Relaxed structures: LaPd2Al4Si

In LaPd2Al4Si, one Si atom in 4 was replaced by Cu, Ga or Sn. All runs used one cell of 32 atoms, in which the atoms and the lattice relaxed.

Cu substituting for Si in LaPd2Al4Si (P4/nmm), 1 in 4, relaxed in r2SCAN:
{"group": "I4mm", "cell": {"a": 8.459, "c": 16.529}, "sites": [["Al", "8d", 0, 0.246, 0.9141], ["Al", "8d", 0, 0.2491, 0.4145], ["Al", "8d", 0, 0.254, 0.087], ["Al", "8d", 0, 0.2571, 0.5858], ["Cu", "2a", 0, 0, 0.1687], ["La", "8c", 0.2498, 0.2498, 0.25], ["Pd", "2a", 0, 0, 0.3275], ["Pd", "2a", 0, 0, 0.823], ["Pd", "4b", 0, 0.5, 0.1772], ["Pd", "8c", 0.2497, 0.2497, 0.4996], ["Si", "2a", 0, 0, 0.6764], ["Si", "4b", 0, 0.5, 0.323]]}

Cu substituting for Si in LaPd2Al4Si (P4/nmm), 1 in 4, relaxed in PBEsol:
{"group": "I4mm", "cell": {"a": 8.408, "c": 16.445}, "sites": [["Al", "8d", 0, 0.2465, 0.9135], ["Al", "8d", 0, 0.2486, 0.4136], ["Al", "8d", 0, 0.2527, 0.0878], ["Al", "8d", 0, 0.2566, 0.5866], ["Cu", "2a", 0, 0, 0.1701], ["La", "8c", 0.2499, 0.2499, 0.2502], ["Pd", "2a", 0, 0, 0.3262], ["Pd", "2a", 0, 0, 0.823], ["Pd", "4b", 0, 0.5, 0.1773], ["Pd", "8c", 0.2497, 0.2497, 0.4996], ["Si", "2a", 0, 0, 0.6777], ["Si", "4b", 0, 0.5, 0.3217]]}

Cu substituting for Si in LaPd2Al4Si (P4/nmm), 1 in 4, relaxed in HSE06:
{"group": "I4mm", "cell": {"a": 8.467, "c": 16.485}, "sites": [["Al", "8d", 0, 0.246, 0.9139], ["Al", "8d", 0, 0.2506, 0.4144], ["Al", "8d", 0, 0.2564, 0.586], ["Al", "8d", 0, 0.2577, 0.0865], ["Cu", "2a", 0, 0, 0.1676], ["La", "8c", 0.2493, 0.2493, 0.7505], ["Pd", "2a", 0, 0, 0.3292], ["Pd", "2a", 0, 0, 0.8234], ["Pd", "4b", 0, 0.5, 0.1772], ["Pd", "8c", 0.2496, 0.2496, 0.4995], ["Si", "2a", 0, 0, 0.6771], ["Si", "4b", 0, 0.5, 0.3225]]}

Ga substituting for Si in LaPd2Al4Si (P4/nmm), 1 in 4, relaxed in r2SCAN:
{"group": "I4mm", "cell": {"a": 8.462, "c": 16.625}, "sites": [["Al", "8d", 0, 0.2442, 0.9142], ["Al", "8d", 0, 0.2458, 0.4145], ["Al", "8d", 0, 0.2551, 0.5859], ["Al", "8d", 0, 0.2596, 0.0847], ["Ga", "2a", 0, 0, 0.1754], ["La", "8c", 0.2494, 0.2494, 0.7502], ["Pd", "2a", 0, 0, 0.3267], ["Pd", "2a", 0, 0, 0.8228], ["Pd", "4b", 0, 0.5, 0.1776], ["Pd", "8c", 0.2494, 0.2494, 0.4995], ["Si", "2a", 0, 0, 0.6766], ["Si", "4b", 0, 0.5, 0.3238]]}

Ga substituting for Si in LaPd2Al4Si (P4/nmm), 1 in 4, relaxed in PBEsol:
{"group": "I4mm", "cell": {"a": 8.416, "c": 16.522}, "sites": [["Al", "8d", 0, 0.2449, 0.9135], ["Al", "8d", 0, 0.2464, 0.4137], ["Al", "8d", 0, 0.2546, 0.5867], ["Al", "8d", 0, 0.2591, 0.0853], ["Ga", "2a", 0, 0, 0.1763], ["La", "8c", 0.2492, 0.2492, 0.7503], ["Pd", "2a", 0, 0, 0.3262], ["Pd", "2a", 0, 0, 0.8227], ["Pd", "4b", 0, 0.5, 0.1778], ["Pd", "8c", 0.2493, 0.2493, 0.4995], ["Si", "2a", 0, 0, 0.6778], ["Si", "4b", 0, 0.5, 0.3226]]}

Ga substituting for Si in LaPd2Al4Si (P4/nmm), 1 in 4, relaxed in HSE06:
{"group": "I4mm", "cell": {"a": 8.455, "c": 16.615}, "sites": [["Al", "8d", 0, 0.2443, 0.9141], ["Al", "8d", 0, 0.2461, 0.4144], ["Al", "8d", 0, 0.2549, 0.5861], ["Al", "8d", 0, 0.2605, 0.0845], ["Ga", "2a", 0, 0, 0.1759], ["La", "8c", 0.249, 0.249, 0.7503], ["Pd", "2a", 0, 0, 0.327], ["Pd", "2a", 0, 0, 0.8229], ["Pd", "4b", 0, 0.5, 0.1776], ["Pd", "8c", 0.2492, 0.2492, 0.4994], ["Si", "2a", 0, 0, 0.6771], ["Si", "4b", 0, 0.5, 0.3234]]}

Sn substituting for Si in LaPd2Al4Si (P4/nmm), 1 in 4, relaxed in r2SCAN:
{"group": "I4mm", "cell": {"a": 8.517, "c": 16.65}, "sites": [["Al", "8d", 0, 0.2441, 0.9143], ["Al", "8d", 0, 0.2463, 0.4148], ["Al", "8d", 0, 0.2522, 0.5866], ["Al", "8d", 0, 0.2754, 0.0808], ["La", "8c", 0.247, 0.247, 0.7519], ["Pd", "2a", 0, 0, 0.3303], ["Pd", "2a", 0, 0, 0.8242], ["Pd", "4b", 0, 0.5, 0.1782], ["Pd", "8c", 0.2483, 0.2483, 0.4993], ["Si", "2a", 0, 0, 0.6779], ["Si", "4b", 0, 0.5, 0.3242], ["Sn", "2a", 0, 0, 0.172]]}

Sn substituting for Si in LaPd2Al4Si (P4/nmm), 1 in 4, relaxed in PBEsol:
{"group": "I4mm", "cell": {"a": 8.469, "c": 16.549}, "sites": [["Al", "8d", 0, 0.2447, 0.9135], ["Al", "8d", 0, 0.2472, 0.414], ["Al", "8d", 0, 0.2517, 0.5875], ["Al", "8d", 0, 0.2742, 0.0814], ["La", "8c", 0.247, 0.247, 0.7518], ["Pd", "2a", 0, 0, 0.3303], ["Pd", "2a", 0, 0, 0.8242], ["Pd", "4b", 0, 0.5, 0.1784], ["Pd", "8c", 0.2483, 0.2483, 0.4993], ["Si", "2a", 0, 0, 0.6793], ["Si", "4b", 0, 0.5, 0.323], ["Sn", "2a", 0, 0, 0.1732]]}

Sn substituting for Si in LaPd2Al4Si (P4/nmm), 1 in 4, relaxed in r2SCAN+D3(BJ)-ATM:
{"group": "I4mm", "cell": {"a": 8.483, "c": 16.601}, "sites": [["Al", "8d", 0, 0.2442, 0.9142], ["Al", "8d", 0, 0.2466, 0.4147], ["Al", "8d", 0, 0.2518, 0.5867], ["Al", "8d", 0, 0.2751, 0.0808], ["La", "8c", 0.247, 0.247, 0.7519], ["Pd", "2a", 0, 0, 0.3301], ["Pd", "2a", 0, 0, 0.824], ["Pd", "4b", 0, 0.5, 0.1784], ["Pd", "8c", 0.2483, 0.2483, 0.4993], ["Si", "2a", 0, 0, 0.6778], ["Si", "4b", 0, 0.5, 0.3243], ["Sn", "2a", 0, 0, 0.1719]]}

Sn substituting for Si in LaPd2Al4Si (P4/nmm), 1 in 4, relaxed in HSE06:
{"group": "I4mm", "cell": {"a": 8.507, "c": 16.633}, "sites": [["Al", "8d", 0, 0.2442, 0.9141], ["Al", "8d", 0, 0.2465, 0.4146], ["Al", "8d", 0, 0.2519, 0.5869], ["Al", "8d", 0, 0.2757, 0.0808], ["La", "8c", 0.2469, 0.2469, 0.7519], ["Pd", "2a", 0, 0, 0.3303], ["Pd", "2a", 0, 0, 0.8244], ["Pd", "4b", 0, 0.5, 0.1783], ["Pd", "8c", 0.2481, 0.2481, 0.4993], ["Si", "2a", 0, 0, 0.6784], ["Si", "4b", 0, 0.5, 0.3239], ["Sn", "2a", 0, 0, 0.1721]]}
